Relaxed surfaces of MoB2 (R-3m)

Miller indices refer to the conventional cell with roughly a = 3.0 Å, c = 20.9 Å. A slab's termination, or an adsorbate's site, needn't be the most stable one. Unless it was free, the lattice is the bulk crystal's, which may come from another functional.

A (0001) slab with H2O added as an adsorbate (B32H2Mo16O), relaxed in r2SCAN with the first 24 atoms held:
51
Lattice="6.0285 0 0 -3.0142 5.2208 0 0 0 26.9356" pbc="T T F"
B 0 0 6.063
B 3.014 0 6.063
B 1.507 0.87 6.076
B 4.521 0.87 6.076
B -1.507 2.61 6.063
B 1.507 2.61 6.063
B 0 3.481 6.076
B 3.014 3.481 6.076
Mo 0 1.74 7.648
Mo 3.014 1.74 7.648
Mo -1.507 4.351 7.648
Mo 1.507 4.351 7.648
B 1.507 0.87 9.243
B 4.521 0.87 9.243
B 0 3.481 9.243
B 3.014 3.481 9.243
B 0 1.74 9.852
B 3.014 1.74 9.852
B -1.507 4.351 9.852
B 1.507 4.351 9.852
Mo 1.507 0.87 11.442
Mo 4.521 0.87 11.442
Mo 0 3.481 11.442
Mo 3.014 3.481 11.442
B 0 1.74 12.989
B 3.014 1.74 12.996
B -1.507 4.351 12.989
B 1.507 4.351 12.988
B 0 0 13.051
B 3.014 0 13.055
B -1.507 2.61 13.055
B 1.508 2.61 13.055
Mo 1.503 0.867 14.604
Mo 4.527 0.867 14.604
Mo 0 3.48 14.605
Mo 3.014 3.487 14.603
B 0.002 0.001 16.231
B 3.013 0.002 16.235
B 1.509 2.608 16.236
B 4.521 2.61 16.235
B 1.496 0.863 16.864
B 4.534 0.863 16.857
B 0.001 3.48 16.852
B 3.015 3.495 16.858
Mo 3.02 0.006 18.328
Mo 1.516 2.612 18.33
Mo 4.519 2.608 18.327
Mo 3.006 5.215 18.374
O 3.013 5.214 20.734
H 0.082 0.946 20.901
H -2.135 4.845 20.907

A (0001) slab with H2O added as an adsorbate (B32H2Mo16O), relaxed in r2SCAN with the first 24 atoms held:
51
Lattice="6.0285 0 0 -3.0142 5.2208 0 0 0 26.9356" pbc="T T F"
B 0 0 6.063
B 3.014 0 6.063
B 1.507 0.87 6.076
B 4.521 0.87 6.076
B -1.507 2.61 6.063
B 1.507 2.61 6.063
B 0 3.481 6.076
B 3.014 3.481 6.076
Mo 0 1.74 7.648
Mo 3.014 1.74 7.648
Mo -1.507 4.351 7.648
Mo 1.507 4.351 7.648
B 1.507 0.87 9.243
B 4.521 0.87 9.243
B 0 3.481 9.243
B 3.014 3.481 9.243
B 0 1.74 9.852
B 3.014 1.74 9.852
B -1.507 4.351 9.852
B 1.507 4.351 9.852
Mo 1.507 0.87 11.442
Mo 4.521 0.87 11.442
Mo 0 3.481 11.442
Mo 3.014 3.481 11.442
B 0 1.74 12.987
B 3.014 1.74 12.987
B -1.507 4.351 12.994
B 1.507 4.351 12.988
B 0.001 0 13.055
B 3.014 0 13.054
B -1.507 2.611 13.054
B 1.507 2.61 13.051
Mo 1.508 0.876 14.603
Mo 4.521 0.871 14.603
Mo 0.004 3.477 14.601
Mo 3.01 3.477 14.603
B 1.508 2.61 16.232
B 4.519 2.612 16.234
B -3.012 5.218 16.233
B -0.001 5.22 16.232
B 4.521 0.87 16.848
B 1.51 0.884 16.859
B 0.012 3.471 16.855
B 3.002 3.473 16.864
Mo 0.005 0.002 18.327
Mo -1.501 2.616 18.329
Mo 0.002 5.213 18.325
Mo 1.495 2.611 18.374
O 1.507 2.594 20.744
H 2.028 1.79 20.895
H 2.117 3.329 20.909

A (0001) slab with NH3 added as an adsorbate (B32H3Mo16N), relaxed in r2SCAN with the first 24 atoms held:
52
Lattice="6.0285 0 0 -3.0142 5.2208 0 0 0 26.9356" pbc="T T F"
B 0 0 6.063
B 3.014 0 6.063
B 1.507 0.87 6.076
B 4.521 0.87 6.076
B -1.507 2.61 6.063
B 1.507 2.61 6.063
B 0 3.481 6.076
B 3.014 3.481 6.076
Mo 0 1.74 7.648
Mo 3.014 1.74 7.648
Mo -1.507 4.351 7.648
Mo 1.507 4.351 7.648
B 1.507 0.87 9.243
B 4.521 0.87 9.243
B 0 3.481 9.243
B 3.014 3.481 9.243
B 0 1.74 9.852
B 3.014 1.74 9.852
B -1.507 4.351 9.852
B 1.507 4.351 9.852
Mo 1.507 0.87 11.442
Mo 4.521 0.87 11.442
Mo 0 3.481 11.442
Mo 3.014 3.481 11.442
B 0 0 13.048
B 0 1.74 12.987
B 3.014 1.74 12.995
B -1.507 4.351 12.987
B 1.507 4.351 12.987
B 3.014 0.001 13.054
B 1.507 2.61 13.054
B 4.52 2.61 13.054
Mo 1.499 0.866 14.601
Mo 4.528 0.866 14.601
Mo -0.001 3.48 14.602
Mo 3.013 3.489 14.601
B 3.013 0.002 16.233
B 6.027 0 16.226
B 1.508 2.609 16.233
B 4.518 2.609 16.233
B -0.001 3.48 16.847
B 1.49 0.861 16.858
B 4.535 0.861 16.859
B 3.013 3.498 16.859
Mo 3.013 0.006 18.326
Mo 1.511 2.607 18.325
Mo 4.515 2.607 18.325
Mo 3.012 5.22 18.388
N 2.994 5.205 20.722
H -0.02 0.937 21.072
H -2.21 4.727 21.071
H 2.167 4.729 21.066

A (0001) slab with NH3 added as an adsorbate (B32H3Mo16N), relaxed in r2SCAN with the first 24 atoms held:
52
Lattice="6.0285 0 0 -3.0142 5.2208 0 0 0 26.9356" pbc="T T F"
Mo 0 0 6.113
Mo 3.014 0 6.113
Mo -1.507 2.61 6.113
Mo 1.507 2.61 6.113
B 1.507 0.87 7.589
B 4.521 0.87 7.589
B 0 3.481 7.589
B 3.014 3.481 7.589
B 0 0 8.21
B 3.014 0 8.21
B -1.507 2.61 8.21
B 1.507 2.61 8.21
Mo 1.507 0.87 9.844
Mo 4.521 0.87 9.844
Mo 0 3.481 9.844
Mo 3.014 3.481 9.844
B 0 0 11.395
B 3.014 0 11.395
B 0 1.74 11.442
B 3.014 1.74 11.442
B -1.507 2.61 11.395
B 1.507 2.61 11.395
B -1.507 4.351 11.442
B 1.507 4.351 11.442
Mo 1.51 0.869 12.998
Mo 4.519 0.869 12.997
Mo 0 3.484 12.998
Mo 3.014 3.481 12.991
B 0 1.741 14.592
B 3.014 1.748 14.612
B -1.513 4.347 14.612
B 1.513 4.347 14.612
B 1.511 0.868 15.203
B 4.518 0.868 15.203
B 0 3.485 15.204
B 3.014 3.481 15.218
Mo 0 1.741 16.772
Mo 3.015 1.728 16.813
Mo -1.497 4.357 16.814
Mo 1.497 4.357 16.813
B 1.463 0.896 18.271
B 4.566 0.896 18.272
B 0 3.43 18.271
B 1.509 2.612 18.396
B 4.52 2.612 18.396
B 3.014 3.481 18.44
B 3.014 5.219 18.396
B 3.015 0 18.547
N 3.015 0.001 20.163
H 3.016 0.969 20.49
H -0.836 4.739 20.492
H 0.839 4.739 20.491
